Relaxed structures from a DFT study of randomly placed Nb vacancies in Al3Nb (I4/mmm); D022 structure, 12.0 per 100 lattice sites, or 48% of the Nb sites

They can include metastable forms, forms that only their symmetry keeps from distorting, and reference structures, such as a clean host or a free molecule. Many lattices were held, and may come from another functional. Learned potentials proposed many of the starting structures, and made any amorphous part.

A periodic cell (144 Al and 25 Nb atoms), relaxed in PBEsol with the lattice free:
169
Lattice="-8.0219 7.0431 -8.5719 3.9971 10.5623 8.5803 11.9989 3.5035 -8.5588" pbc="T T T"
Al 4.026 12.07 -14.928
Al 1.94 10.33 -14.582
Al 4.1 14.148 -12.858
Al 3.996 10.197 -12.797
Nb 5.959 12.18 -12.824
Nb 2.019 12.28 -12.79
Al -0.067 10.561 -12.75
Al 6.075 14.108 -10.885
Al 2.024 10.464 -10.757
Al 6.004 6.993 -10.706
Al 5.943 10.442 -10.711
Al 3.965 12.332 -10.703
Al 1.884 7.005 -10.576
Al -3.913 8.614 -10.639
Al 8.103 8.712 -10.627
Al 7.957 12.212 -10.647
Al -0.057 12.255 -10.614
Al 3.961 8.682 -10.504
Al -0.104 8.853 -10.548
Al 3.974 15.656 -10.536
Al 10.006 8.85 -8.559
Al -2.042 12.242 -8.612
Al 9.843 12.333 -8.614
Al 1.906 12.365 -8.609
Al 6.137 12.452 -8.602
Al 6.027 15.532 -8.583
Nb 4.111 17.6 -8.586
Nb 7.755 17.712 -8.646
Al 10.021 4.919 -8.496
Nb -3.824 6.831 -8.479
Nb -0.027 6.93 -8.495
Nb 8.052 6.994 -8.495
Al -6.021 8.398 -8.482
Al -1.935 8.883 -8.511
Al 1.888 8.926 -8.486
Nb -4.104 10.482 -8.539
Nb 4.02 10.575 -8.54
Al 6.039 5.117 -8.434
Nb 3.939 6.998 -8.449
Al 6.118 8.898 -8.429
Al 3.977 12.66 -6.891
Al 7.951 19.632 -6.838
Al 12.019 8.755 -6.514
Al -0.02 8.939 -6.505
Al 8.149 12.273 -6.52
Al -0.262 12.357 -6.489
Al 4.108 15.634 -6.454
Al 5.929 17.702 -6.485
Al -3.764 4.949 -6.412
Al 3.812 5.206 -6.369
Al 8.06 5.193 -6.406
Al -1.941 6.934 -6.37
Al 10.079 6.921 -6.436
Al 1.919 7.023 -6.388
Al -4.078 8.665 -6.399
Al 8.068 8.754 -6.39
Al 3.967 8.863 -6.364
Al -6.011 10.48 -6.415
Al 10.171 10.59 -6.414
Al 1.803 14.072 -6.412
Al 9.987 14.234 -6.417
Al 7.927 15.977 -6.404
Al 0.043 5.106 -6.323
Al 5.97 6.954 -6.289
Al -2.183 10.5 -6.295
Al 2 10.783 -6.334
Al 2.264 17.47 -6.348
Al 5.895 3.605 -6.196
Al -5.818 6.703 -6.202
Al 5.931 10.711 -6.207
Al 6.148 13.909 -6.233
Al 9.775 17.885 -5.99
Al 8.053 10.611 -4.423
Al -0.08 14.24 -4.389
Nb 1.918 5.166 -4.258
Al 0.02 7.254 -4.321
Nb 10.05 8.79 -4.324
Al 12.175 10.418 -4.29
Al -4.034 10.532 -4.252
Al -0.03 10.623 -4.325
Al 3.706 10.878 -4.318
Nb 10.138 12.371 -4.31
Nb -2.141 12.485 -4.345
Al 4.161 13.649 -4.344
Al 8.101 14.122 -4.329
Al 11.846 14.534 -4.315
Nb 2.218 15.696 -4.273
Al 7.764 17.865 -4.277
Al 0.144 3.076 -4.167
Al 3.904 3.321 -4.238
Nb -1.855 5.098 -4.221
Al -3.925 6.89 -4.186
Al 7.848 7.029 -4.225
Al 3.888 7.221 -4.227
Nb 5.949 15.776 -4.246
Al 0.088 17.375 -4.183
Al 4.183 17.761 -4.234
Nb 2.014 19.272 -4.22
Al 11.997 17.351 -4.114
Al 5.933 10.728 -2.804
Al 2.11 13.615 -2.628
Al 13.894 14.411 -2.509
Al -2.241 14.472 -2.392
Al -1.829 17.293 -2.369
Al -2.037 10.583 -2.256
Al 5.879 3.575 -2.243
Al 3.873 5.303 -2.162
Al -1.853 7.063 -2.224
Al 1.955 7.112 -2.187
Al 9.845 7.072 -2.196
Al 5.935 7.18 -2.199
Al 3.877 9.133 -2.15
Al 10.262 10.557 -2.228
Al 1.774 10.933 -2.229
Al -4.01 12.449 -2.198
Al 12.02 12.518 -2.181
Al 6.083 13.793 -2.171
Al 9.856 14.134 -2.188
Al 2.038 3.335 -2.092
Al 0.049 5.159 -2.141
Al 0.026 8.939 -2.122
Al 8.021 9.052 -2.125
Al 13.93 10.637 -2.149
Al 8.173 12.116 -2.128
Al -0.332 12.628 -2.108
Al 4.032 15.617 -2.133
Al 7.854 15.856 -2.089
Al 2.084 17.43 -2.053
Al -1.928 3.311 -2.035
Al 0.143 1.401 -1.855
Al 0.249 15.456 -1.899
Al 11.887 15.707 -1.789
Al 4.044 12.182 -1.406
Al 5.936 9.212 -0.18
Nb 0.043 7.122 -0.052
Nb 3.974 7.233 -0.067
Al 2.028 9.191 -0.081
Nb -0.177 10.751 -0.055
Al 1.703 12.744 -0.066
Nb 0.072 3.343 0.037
Al 2.005 5.296 -0.009
Nb 7.85 7.167 -0.014
Al 9.992 8.863 -0.043
Al 6.367 11.82 0.043
Al 10.035 12.24 0.008
Al -2.244 12.478 -0.013
Al 13.845 12.727 -0.016
Nb 8.011 13.955 0.021
Al -1.882 15.639 0.05
Al 2.167 15.409 0.106
Al 5.862 15.544 0.072
Al 4.03 12.045 1.353
Al 8.03 9.108 1.907
Al -0.22 12.735 1.866
Al 3.839 9.169 2.046
Al 4.007 5.396 2.079
Al 1.98 7.191 2.06
Al 5.91 7.353 2.09
Al -0.015 8.953 2.099
Al 1.745 10.902 2.137
Al 11.88 12.439 2.06
Al 8.221 12.088 2.159
Al 6.024 13.698 2.197
Al 2.188 13.631 2.538
Al 5.983 10.661 2.736
Al 3.859 7.239 4.187
Nb 1.845 8.994 4.206
Al 3.829 10.895 4.193
Al 3.766 9.109 6.44

A periodic cell (144 Al and 25 Nb atoms), relaxed in PBEsol with the lattice free:
169
Lattice="13.4507 -1.9163 -4.1856 -1.9248 5.6986 -12.5444 5.7702 13.378 4.2187" pbc="T T T"
Al 7.702 5.716 -14.753
Al 9.634 3.799 -14.606
Al 11.549 5.694 -14.544
Al 9.599 7.584 -14.55
Al 13.411 7.61 -14.455
Al 7.719 3.978 -12.61
Al 7.738 7.47 -12.567
Al 11.574 3.794 -12.512
Nb -1.877 5.67 -12.508
Nb 1.821 5.715 -12.518
Al 3.822 7.594 -12.495
Al 11.445 7.711 -12.543
Nb 5.765 9.521 -12.512
Al 15.277 11.316 -12.5
Al 7.749 11.55 -12.469
Nb 13.488 13.337 -12.492
Al 15.306 15.336 -12.468
Al 11.438 11.384 -12.443
Al 11.51 5.72 -10.563
Al 5.789 7.545 -10.583
Al 7.763 9.508 -10.59
Al 11.536 1.849 -10.532
Al 5.798 3.775 -10.494
Al 9.571 3.801 -10.53
Al 9.632 7.634 -10.459
Al 1.874 7.659 -10.495
Al 13.437 7.651 -10.517
Al 13.469 11.401 -10.527
Al 5.757 11.465 -10.455
Al -0.03 5.641 -10.431
Al 3.811 5.7 -10.438
Al 7.706 5.736 -10.415
Al 3.9 9.488 -10.373
Al 11.523 9.597 -10.357
Al 1.904 11.414 -10.432
Al 9.582 11.493 -10.376
Al 3.758 13.344 -10.408
Al 11.549 13.342 -10.427
Al 15.376 13.335 -10.391
Al 7.692 13.385 -10.42
Al 13.456 15.216 -10.405
Al 17.258 15.227 -10.38
Al 9.585 15.288 -10.405
Al 11.527 17.226 -10.369
Al 5.8 1.885 -8.363
Al 13.394 1.935 -8.356
Nb 3.878 3.795 -8.395
Nb 7.682 3.817 -8.367
Al 13.345 5.627 -8.445
Al 1.823 5.742 -8.371
Al 9.706 5.656 -8.44
Al 5.772 5.91 -8.42
Nb 15.347 7.622 -8.414
Nb 11.591 7.652 -8.382
Al 5.928 9.437 -8.403
Al 1.936 9.455 -8.417
Al 9.494 9.563 -8.383
Al 13.494 9.742 -8.407
Nb 3.875 11.467 -8.38
Al 13.436 13.155 -8.367
Al 9.556 13.364 -8.387
Nb 11.601 15.288 -8.382
Al 9.603 17.192 -8.38
Al 9.692 1.984 -8.317
Al 5.924 13.348 -8.326
Nb 3.808 15.213 -8.304
Nb 15.327 15.236 -8.318
Al 5.836 17.023 -8.296
Al 9.613 7.608 -6.354
Al 11.582 9.572 -6.358
Al 3.897 1.896 -6.277
Al 11.533 1.915 -6.254
Al 1.943 3.811 -6.331
Al 5.78 3.821 -6.258
Al 9.631 3.833 -6.258
Al -0.01 5.69 -6.307
Al 3.866 5.686 -6.309
Al 7.684 5.678 -6.273
Al 15.349 5.714 -6.261
Al 1.914 7.624 -6.321
Al 5.781 7.61 -6.267
Al 13.461 7.637 -6.278
Al 3.854 9.544 -6.317
Al 7.715 9.516 -6.301
Al 15.373 9.518 -6.306
Al 1.954 11.43 -6.27
Al 5.774 11.424 -6.306
Al 9.631 11.473 -6.324
Al 3.847 13.35 -6.288
Al 11.563 13.386 -6.278
Al 9.668 15.259 -6.289
Al 13.47 15.265 -6.251
Al 9.621 -0.009 -6.177
Al 13.437 -0.01 -6.212
Al 7.667 1.891 -6.234
Al 13.464 3.811 -6.21
Al 11.553 5.777 -6.234
Al 13.473 11.457 -6.204
Al 17.295 11.456 -6.238
Al 7.703 13.387 -6.238
Al 15.362 13.376 -6.247
Al 5.753 15.243 -6.213
Al 7.713 17.147 -6.222
Nb 1.917 5.742 -4.211
Nb 5.776 5.725 -4.164
Nb 9.64 5.725 -4.171
Al 3.828 7.629 -4.215
Al 7.801 7.721 -4.19
Nb 5.748 9.516 -4.216
Al 11.417 11.34 -4.158
Al 7.704 11.432 -4.229
Al 3.859 11.605 -4.21
Nb 9.633 13.381 -4.16
Al 7.581 15.288 -4.163
Al 7.664 -0.091 -4.095
Al 11.583 0.112 -4.101
Nb 5.75 1.93 -4.119
Al 11.53 3.648 -4.113
Al 3.761 3.738 -4.143
Al 7.789 3.735 -4.137
Nb 13.439 5.716 -4.125
Al 15.361 7.637 -4.144
Al 11.451 7.752 -4.125
Nb 13.468 9.563 -4.14
Al 15.39 11.446 -4.133
Nb 13.465 13.341 -4.099
Nb 17.279 13.341 -4.125
Al 3.882 15.154 -4.129
Al 5.705 0 -2.079
Al 1.886 3.793 -2.139
Al 5.791 3.829 -2.07
Al 3.797 5.721 -2.059
Al 7.69 5.721 -2.066
Al 5.708 7.612 -2.092
Al 17.287 7.642 -2.053
Al 3.818 9.528 -2.098
Al 7.666 9.521 -2.069
Al 5.736 11.395 -2.094
Al 7.699 13.353 -2.112
Al 5.786 15.274 -2.052
Al 3.815 1.916 -2.029
Al 7.672 1.894 -2.036
Al 9.647 3.879 -1.965
Al 13.422 3.853 -2.02
Al 11.537 5.801 -2.039
Al 15.354 5.761 -2.038
Al 9.587 7.653 -2.048
Al 13.481 7.654 -1.999
Al 11.53 9.533 -2.01
Al 15.388 9.542 -2.023
Al 9.617 11.445 -2.03
Al 13.45 11.449 -2.004
Al 17.344 11.45 -2.028
Al 11.548 13.373 -2.005
Al 5.741 5.708 0.026
Nb 3.785 7.605 0.03
Al 5.83 9.413 0.007
Al 9.691 9.51 0.036
Nb 7.652 11.434 -0.012
Nb 3.865 11.452 0
Al 5.861 13.452 -0.016
Al 1.848 2.111 0.062
Al 1.887 5.509 0.08
Al 13.375 9.588 0.076
Al 9.576 13.381 0.056
Al 7.644 9.53 2.108
Al 5.746 11.434 2.126
Al 9.583 11.444 2.109
Al 7.669 13.3 2.161

A periodic cell (144 Al and 25 Nb atoms), relaxed in PBEsol with the lattice free:
169
Lattice="-1.9334 -13.3896 -4.1723 13.4256 -1.896 -4.1775 5.7526 -5.743 12.5531" pbc="T T T"
Al 11.499 -13.353 -6.364
Al 9.626 -15.27 -6.324
Al 7.656 -13.386 -6.302
Al 9.584 -11.453 -6.271
Al 11.537 -9.54 -6.275
Al 7.567 -11.362 -4.262
Al 7.685 -7.582 -4.285
Al 7.652 -15.306 -4.235
Al 11.66 -15.25 -4.233
Nb 5.763 -13.418 -4.2
Nb 9.534 -13.373 -4.207
Al 11.627 -11.628 -4.238
Al 3.759 -11.452 -4.215
Nb 9.65 -9.622 -4.182
Nb 13.412 -9.567 -4.153
Al 11.508 -7.5 -4.164
Al 11.513 -3.884 -4.241
Al 0.058 -13.333 -2.248
Al 5.761 -7.656 -2.166
Al 9.578 -7.662 -2.18
Al 7.69 -5.74 -2.153
Al 9.607 -3.813 -2.169
Al 7.645 -1.939 -2.166
Al 11.462 -17.16 -2.135
Al 5.74 -15.311 -2.084
Al 9.554 -15.291 -2.1
Al 13.381 -15.271 -2.085
Al 3.872 -13.391 -2.081
Al 7.646 -13.389 -2.079
Al 11.457 -13.402 -2.08
Al 1.951 -11.472 -2.14
Al 5.744 -11.487 -2.126
Al 9.562 -11.495 -2.08
Al 11.501 -9.653 -2.09
Al 0.02 -9.585 -2.115
Al 3.835 -9.557 -2.137
Al 7.702 -9.576 -2.114
Al 13.378 -7.659 -2.081
Al 1.917 -7.642 -2.12
Al 3.802 -5.76 -2.1
Al 11.524 -5.717 -2.118
Al 5.767 -3.838 -2.131
Al 13.441 -3.786 -2.108
Al 13.409 -11.468 -2.019
Al 9.696 -5.835 -0.085
Al 13.474 -5.812 -0.051
Nb 7.686 -3.836 -0.057
Nb 11.491 -3.789 -0.054
Al 13.467 -17.05 0.036
Nb 3.806 -15.298 0.041
Al 1.724 -13.365 -0.034
Nb 3.825 -11.486 0.02
Al 1.833 -9.659 -0.039
Al 5.737 -9.56 -0.003
Nb 3.815 -7.658 0.015
Nb 7.678 -7.657 -0.036
Al 5.763 -5.756 -0.049
Nb 3.862 -3.858 0
Al 5.656 -1.827 -0.019
Al 9.558 -17.197 0.057
Nb 7.632 -15.308 0.099
Nb 11.443 -15.275 0.065
Al 13.509 -13.525 0.07
Al 5.741 -13.385 0.093
Al 9.55 -13.375 0.063
Nb 7.663 -11.452 0.054
Nb 11.524 -11.522 0.071
Nb 15.282 -11.487 0.059
Al 9.705 -9.477 0.076
Al 13.37 -9.401 0.086
Al 1.821 -5.671 0.052
Al 1.918 -1.944 0.055
Al 13.388 -19.073 2.134
Al 15.278 -17.163 2.1
Al 1.868 -15.287 2.076
Al 3.781 -13.382 2.097
Al 1.904 -11.492 2.118
Al 7.662 -9.563 2.132
Al 15.304 -9.52 2.087
Al 1.892 -7.681 2.126
Al 5.753 -7.622 2.141
Al 3.837 -5.726 2.126
Al 7.673 -5.725 2.095
Al 11.506 -5.666 2.096
Al 15.276 -5.691 2.103
Al 1.881 -3.83 2.076
Al 5.762 -3.832 2.099
Al 9.571 -3.821 2.079
Al 3.839 -1.955 2.132
Al 7.633 -17.201 2.211
Al 11.469 -17.18 2.172
Al 9.558 -15.302 2.169
Al 7.634 -13.381 2.159
Al 11.483 -13.38 2.198
Al 15.331 -13.361 2.219
Al 5.734 -11.461 2.192
Al 9.578 -11.463 2.181
Al 13.404 -11.467 2.189
Al 3.797 -9.564 2.159
Al 11.509 -9.586 2.188
Al 9.57 -7.63 2.159
Al 13.385 -7.626 2.161
Al 5.712 -15.298 2.273
Al 13.333 -15.289 2.305
Al 11.534 -19.079 4.22
Al 15.309 -18.97 4.171
Al 15.331 -15.37 4.196
Al 3.706 -15.121 4.237
Al 3.811 -11.636 4.23
Al 15.333 -11.42 4.248
Al 7.673 -7.798 4.201
Al 15.317 -7.781 4.187
Al 11.521 -7.726 4.192
Nb 5.765 -5.717 4.224
Nb 9.563 -5.703 4.192
Nb 13.439 -5.668 4.184
Nb 17.167 -5.711 4.194
Al 3.651 -3.84 4.183
Al 11.396 -15.289 4.316
Al 7.92 -15.089 4.324
Al 7.675 -11.643 4.263
Al 11.489 -11.437 4.266
Al 3.794 -7.629 4.261
Al 7.648 -3.809 4.269
Al 5.772 -15.308 6.027
Al 9.58 -19.149 6.241
Al 3.81 -17.17 6.227
Al 13.43 -15.289 6.203
Al 15.398 -13.414 6.241
Al 13.486 -11.466 6.234
Al 5.764 -7.675 6.238
Al 7.685 -17.157 6.259
Al 11.487 -17.217 6.271
Al 11.539 -13.338 6.285
Al 5.752 -11.497 6.265
Al 9.572 -11.488 6.254
Al 17.286 -11.45 6.253
Al 3.825 -9.576 6.263
Al 7.671 -9.584 6.267
Al 11.532 -9.581 6.265
Al 15.351 -9.541 6.278
Al 9.588 -7.61 6.266
Al 13.432 -7.605 6.288
Al 17.242 -7.579 6.325
Al 7.658 -5.772 6.309
Al 11.499 -5.751 6.299
Al 3.801 -5.721 6.297
Al 5.689 -3.802 6.324
Al 9.64 -15.274 6.423
Al 3.812 -13.458 6.396
Al 7.678 -13.415 6.412
Nb 3.853 -19.082 8.306
Al 5.787 -17.032 8.286
Al 5.769 -13.603 8.332
Al 9.681 -13.343 8.341
Al 9.691 -9.699 8.315
Al 13.474 -9.615 8.27
Al 5.632 -9.418 8.348
Nb 11.471 -7.67 8.338
Nb 3.914 -11.504 8.361
Nb 7.594 -11.413 8.362
Nb 7.724 -7.696 8.381
Al 5.725 -5.76 8.383
Al 9.586 -5.618 8.418
Al 9.595 -7.746 10.432
Al 5.754 -11.533 10.458
Al 7.695 -9.588 10.463
Al 5.809 -7.662 10.494
Al 7.712 -5.749 10.456
